Relaxed surfaces of Sr2MgTeO6 (I4/m)

Miller indices refer to the conventional cell with roughly a = 5.6 Å, c = 8.0 Å. A slab's termination, or an adsorbate's site, needn't be the most stable one. Unless it was free, the lattice is the bulk crystal's, which may come from another functional.

A (101) slab (6 Mg, 36 O, 12 Sr and 6 Te atoms), relaxed in r2SCAN:
60
Lattice="5.5811 0 0 0 9.7433 0 0 0 29.1242" pbc="T T F"
Mg 5.46 9.738 8.205
O 3.696 9.323 8.599
O 0.237 1.669 8.907
O 3.047 6.618 8.906
O 1.109 8.54 8.867
O 4.183 3.936 8.952
O 1.338 4.166 9.005
Sr 5.557 6.282 8.971
Sr 2.768 1.943 9.055
Te 2.746 8.18 9.869
Te 0.011 3.291 9.997
O 2.531 0.029 10.947
Sr 2.79 4.957 11.015
O 4.298 7.724 10.974
O 4.33 2.321 11.1
O 5.403 4.859 11.149
O 1.604 7.237 11.135
O 1.403 2.637 11.161
Sr 0.025 0.089 11.293
Mg 2.793 1.701 12.31
Mg 0.002 6.57 12.269
O 4.135 0.654 13.44
O 1.247 0.995 13.447
Sr 0.005 3.349 13.415
O 3.994 5.92 13.414
Sr 2.788 8.161 13.364
O 2.971 3.382 13.465
O 1.304 5.551 13.516
O 0.191 8.249 13.478
Te 0 0.076 14.562
Te 2.791 4.948 14.562
O 5.39 1.647 15.646
O 4.277 4.344 15.608
O 1.587 3.975 15.71
O 2.61 6.514 15.66
Sr 5.576 6.547 15.709
O 4.334 8.9 15.678
O 1.446 9.241 15.684
Sr 2.793 1.735 15.761
Mg 2.788 8.195 16.815
Mg 5.579 3.326 16.856
Sr 5.556 0.063 17.831
O 3.977 2.659 17.989
O 0.178 5.037 17.975
O 4.178 7.259 17.963
O 1.251 7.574 18.024
Sr 2.791 4.939 18.109
O 3.05 0.123 18.177
O 1.283 2.171 18.15
Te 5.57 6.604 19.127
Te 2.835 1.716 19.255
O 4.243 5.729 20.119
Sr 2.813 7.953 20.07
O 2.534 3.278 20.218
Sr 0.024 3.613 20.153
O 1.398 5.96 20.172
O 5.344 8.227 20.217
O 4.472 1.356 20.257
O 1.885 0.573 20.525
Mg 0.121 0.157 20.919

A (101) slab (3 Mg, 18 O, 6 Sr and 3 Te atoms), relaxed in r2SCAN with the first 10 atoms held:
30
Lattice="5.5811 0 0 -2.7906 4.8716 0 0 0 28.0896" pbc="T T F"
Mg 2.791 1.675 12.275
O 1.159 0.952 13.309
Sr 0 3.311 13.418
O 2.791 3.373 13.462
O 4.053 0.74 13.612
Te 0 0.076 14.562
O -1.262 4.284 15.512
O 0 1.651 15.663
Sr 2.791 1.713 15.706
O 1.631 4.072 15.815
Mg 5.559 0.021 7.921
O 1.151 4.275 8.692
O 0.21 1.701 8.775
O -1.533 3.83 8.834
Sr 2.791 1.645 9.025
Te -0.002 3.278 9.873
O 1.503 2.685 10.916
O -1.218 2.317 11.031
O -0.16 4.856 10.977
Sr -0.005 0.031 11.289
Mg -0.008 3.352 16.919
O 3.928 2.671 17.879
O 2.891 0.196 17.972
O 1.257 2.351 18.097
Sr -0.014 0.11 18.221
Te 2.771 1.745 19.164
O 4.303 1.182 20.105
O 1.594 0.735 20.239
O 2.592 3.327 20.178
Sr 0.002 3.364 20.296

A (001) slab (3 Mg, 18 O, 6 Sr and 3 Te atoms), relaxed in r2SCAN with the first 10 atoms held:
30
Lattice="5.5811 0 0 0 5.5811 0 0 0 25.4585" pbc="T T F"
Te 0 0 11.693
O 4.053 1.159 11.693
O 1.159 1.528 11.693
Mg 2.791 2.791 11.693
O 4.422 4.053 11.693
O 1.528 4.422 11.693
O 0 0 13.614
Sr 2.791 0 13.69
Sr 0 2.791 13.69
O 2.791 2.791 13.765
Mg 0 0 7.712
O 1.5 1.414 7.736
O 4.167 1.5 7.736
O 1.414 4.081 7.736
O 4.081 4.167 7.736
Te 2.791 2.791 7.825
Sr 2.791 0 9.648
Sr 0 2.791 9.648
O 2.791 2.791 9.692
O 0 0 9.755
O 1.632 1.266 15.685
O 4.315 1.632 15.685
Te 2.791 2.791 15.687
O 1.266 3.949 15.685
O 3.949 4.315 15.685
Mg 0 0 15.803
Sr 2.791 0 17.569
Sr 0 2.791 17.569
O 2.791 2.791 17.633
O 0 0 17.827

A (110) slab (3 Mg, 18 O, 6 Sr and 3 Te atoms), relaxed in r2SCAN with the first 10 atoms held:
30
Lattice="5.6143 0 0 -0.0661 5.6139 0 0 0 25.6001" pbc="T T F"
O 2.591 2.621 11.646
Sr 2.807 0 11.719
Sr -0.033 2.807 11.719
O 0.183 0.186 11.792
O 4.212 4.262 13.432
Te 0 0 13.693
O 4.248 1.35 13.693
Mg 2.774 2.807 13.693
O 1.3 4.263 13.693
O 1.336 1.352 13.954
O 5.322 5.386 7.646
O 2.916 2.951 7.818
Sr 5.553 2.966 7.912
Sr 2.901 5.587 7.912
O 1.436 1.453 9.497
Mg 0.019 0.019 9.646
Te 2.764 2.796 9.742
O 4.139 1.457 9.755
O 1.408 4.156 9.755
O 4.105 4.153 9.976
O 5.377 5.441 15.614
Sr 2.8 0.008 15.714
Sr -0.025 2.8 15.714
O 2.945 2.98 15.675
O 1.451 1.468 17.466
Te 2.793 2.826 17.529
O 4.113 1.459 17.569
O 1.41 4.13 17.569
Mg 5.521 5.587 17.64
O 4.084 4.133 17.885

A (112) slab (4 Mg, 24 O, 8 Sr and 4 Te atoms), relaxed in r2SCAN with the first 16 atoms held:
40
Lattice="5.6143 0 0 0 7.8929 0 0 0 26.524" pbc="T T F"
O 0.183 2.046 11.673
Mg 0 0 11.859
Sr 2.807 1.973 11.859
Te 0 3.946 11.859
Sr 2.807 5.92 11.859
O 5.431 5.847 12.044
O 4.279 3.685 13.21
O 1.366 3.946 13.209
O 1.474 0 13.315
O 4.176 0.261 13.314
O 3.024 5.993 14.48
Te 2.84 0 14.665
Sr 0.033 1.973 14.665
Mg 2.84 3.946 14.665
Sr 0.033 5.92 14.665
O 2.657 1.9 14.851
O 4.241 0.127 7.829
O 1.316 7.871 7.835
O 2.94 5.891 8.967
Sr 5.565 6.188 9.026
Te 2.786 7.88 8.961
Sr 0.002 1.713 9.082
O 2.645 1.996 9.176
Mg 2.78 3.964 9.317
O 4.113 0.009 10.446
O 1.475 7.717 10.445
O 4.275 3.919 10.497
O 1.27 4.229 10.459
O 4.18 0.028 16.027
O 4.342 3.937 16.078
O 1.365 4.122 16.079
O 1.571 7.61 16.065
Mg 0.061 7.875 17.207
O 0.195 1.95 17.348
Sr 2.838 2.234 17.442
Sr 2.889 5.652 17.498
Te 0.055 3.959 17.563
O 5.515 5.949 17.556
O 4.214 3.819 18.695
O 1.524 3.968 18.689

A (114) slab (6 Mg, 36 O, 12 Sr and 6 Te atoms), relaxed in r2SCAN with the first 29 atoms held:
60
Lattice="7.8929 0 0 3.9464 8.8455 0 0 0 26.8799" pbc="T T F"
Sr 1.973 2.662 11.23
Sr 5.92 2.662 11.23
O 8.154 7.15 11.197
O 3.685 7.02 11.263
O 5.847 5.557 12.003
O 3.946 0.867 12.054
Te 3.946 5.324 12.121
Mg 7.893 5.324 12.121
O 7.893 0.935 12.188
O 9.939 5.091 12.239
O 7.632 3.498 13.045
O 4.207 3.628 12.979
Sr 5.92 7.986 13.012
Sr 9.866 7.986 13.012
O 1.9 2.036 13.785
O 3.946 6.191 13.835
Mg 3.946 1.803 13.903
Te 7.893 1.803 13.903
O 5.993 1.57 14.02
O 7.893 6.26 13.97
O 0.261 0.107 14.76
Sr 5.92 4.465 14.793
Sr 9.866 4.465 14.793
O 7.632 8.822 14.826
O 7.893 2.67 15.617
O 9.793 7.36 15.566
Mg 3.946 7.127 15.684
Te 7.893 7.127 15.684
O 3.946 2.738 15.751
O 7.816 5.216 7.705
O 1.966 3.756 8.534
O 5.975 3.547 8.649
Te 7.921 3.622 8.633
Mg 3.947 3.363 8.74
O 7.899 7.861 8.714
O 8.05 1.905 9.379
Sr 6.155 6.241 9.5
Sr 9.699 6.27 9.468
O 3.764 1.758 9.644
Te 3.967 0.018 10.292
O 5.902 0.139 10.314
O 7.919 4.442 10.329
O 3.962 4.544 10.344
Mg 7.895 0.118 10.434
O 5.956 8.612 10.479
O 5.999 6.86 15.747
O 3.764 5.239 16.49
Sr 5.809 0.93 16.6
O 8.188 5.451 16.575
Sr 2.059 0.907 16.669
Mg 7.912 3.687 17.235
O 5.939 3.8 17.411
O 7.864 7.93 17.419
O 1.945 3.429 17.55
Te 3.925 3.576 17.554
O 3.964 7.973 17.578
Sr 5.666 6.324 18.14
Sr 10.098 6.383 18.105
O 4.102 1.859 18.238
O 3.909 4.774 19.033
